Relaxed structures: V2Se3

One point defect at a time was put into V2Se3: V vacancy (7-fold site); Se vacancy (site 1 of 3). The perfect cell has 30 atoms. Its lattice was held, and the atoms relaxed.

A neutral V vacancy (7-fold site) in V2Se3 (C2/m), 30-atom cell, spin-polarized, relaxed in r2SCAN+D3(BJ) (doubtful):
29
Lattice="6.5018 -4.7948 -0.0299 6.5018 4.7948 -0.0299 0.0184 -4.7948 9.3212" pbc="T T T"
Se 4.963 -3.142 0.17
Se 4.953 0 0.208
Se 4.963 3.142 0.17
V 6.7 -1.638 1.205
V 6.7 1.638 1.205
Se 8.711 -1.61 2.655
Se 8.711 1.61 2.655
Se 2.412 0 2.964
Se 5.333 -4.795 3.29
Se 5.391 -1.621 3.269
Se 5.391 1.621 3.269
V 7.215 -3.314 3.632
V 0.713 -1.481 3.662
V 7.226 0 3.671
V 5.825 -4.795 5.621
V 12.354 -3.236 5.62
V 5.852 -1.559 5.65
Se 7.696 -6.377 5.975
Se 7.696 -3.212 5.975
Se 7.717 0 6.014
Se 4.266 -6.39 6.513
Se 4.266 -3.199 6.513
Se 10.806 -4.795 6.584
V 6.249 -6.374 7.983
V 6.249 -3.215 7.983
V 6.311 0 8.228
Se 7.987 -7.943 8.985
Se 7.992 -4.795 9.006
Se 7.987 -1.646 8.985

A neutral V vacancy (7-fold site) in V2Se3 (C2/m), 30-atom cell, spin-polarized, relaxed in rVV10:
29
Lattice="6.5702 -4.8642 0.0151 6.5702 4.8642 0.0151 0.0838 -4.8642 9.4825" pbc="T T T"
Se 5.033 -3.167 0.21
Se 5.002 0 0.206
Se 5.033 3.167 0.21
V 6.746 -1.522 1.311
V 6.746 1.522 1.311
Se 8.796 -1.637 2.723
Se 8.796 1.637 2.723
Se 2.379 0 3.006
Se 5.371 -4.864 3.413
Se 5.382 -1.644 3.362
Se 5.382 1.644 3.362
V 0.668 -1.528 3.739
V 7.256 0 3.732
V 7.238 -3.336 3.754
V 6.009 -1.635 5.748
V 6.007 -4.864 5.777
V 12.579 -3.229 5.763
Se 7.883 -6.486 6.123
Se 7.883 -3.242 6.123
Se 7.841 0 6.175
Se 4.395 -6.49 6.686
Se 4.395 -3.238 6.686
Se 11.047 -4.864 6.797
V 6.425 -6.452 8.17
V 6.425 -3.276 8.17
V 6.448 0 8.428
Se 8.129 -8.043 9.214
Se 8.17 -4.864 9.221
Se 8.129 -1.685 9.214

A neutral Se vacancy (site 1 of 3) in V2Se3 (C2/m), 30-atom cell, spin-polarized, relaxed in r2SCAN+D3(BJ) (doubtful):
29
Lattice="6.5018 -4.7948 -0.0299 6.5018 4.7948 -0.0299 0.0184 -4.7948 9.3212" pbc="T T T"
Se 4.99 3.197 0.238
Se 5.012 -3.169 0.257
Se 5.012 -0.028 0.257
V 6.741 -4.822 1.251
V 6.777 -1.598 1.255
V 6.741 1.626 1.251
Se 8.743 -1.598 2.747
Se 8.809 1.646 2.738
Se 2.308 -0.047 2.768
Se 5.301 -4.662 3.277
Se 5.301 1.466 3.277
V 7.289 -3.273 3.604
V 0.651 -1.598 3.639
V 7.289 0.077 3.604
V 5.813 -1.598 5.528
V 5.801 -4.782 5.622
V 12.303 -3.209 5.592
Se 7.65 -6.393 5.988
Se 7.673 -3.203 5.982
Se 7.673 0.007 5.982
Se 10.761 -4.804 6.52
Se 4.259 -3.187 6.55
Se 4.268 -6.393 6.576
V 6.283 -6.393 8.012
V 6.279 -3.196 8.039
V 6.279 -0.001 8.039
Se 8.019 -7.987 9.019
Se 8.019 -4.799 9.019
Se 8.014 -1.598 9.015

A neutral Se vacancy (site 1 of 3) in V2Se3 (C2/m), 30-atom cell, spin-polarized, relaxed in rVV10:
29
Lattice="6.5702 -4.8642 0.0151 6.5702 4.8642 0.0151 0.0838 -4.8642 9.4825" pbc="T T T"
Se 5.042 -3.222 0.268
Se 5.042 -0.02 0.268
Se 5.038 3.243 0.262
V 6.767 -4.853 1.338
V 6.758 -1.621 1.32
V 6.767 1.61 1.338
Se 8.838 -1.621 2.755
Se 2.225 -0.003 2.822
Se 8.795 1.624 2.837
Se 5.331 -4.705 3.375
Se 5.331 1.462 3.375
V 0.582 -1.621 3.719
V 7.253 -3.161 3.759
V 7.253 -0.082 3.759
V 5.997 -4.86 5.744
V 6.083 -1.621 5.695
V 12.568 -3.247 5.759
Se 7.86 -6.486 6.121
Se 7.894 -3.265 6.155
Se 7.894 0.022 6.155
Se 4.422 -6.486 6.725
Se 11.002 -4.898 6.688
Se 4.432 -3.209 6.673
V 6.455 -6.486 8.176
V 6.436 -3.241 8.199
V 6.436 -0.002 8.199
Se 8.176 -8.113 9.282
Se 8.176 -4.858 9.282
Se 8.162 -1.621 9.274
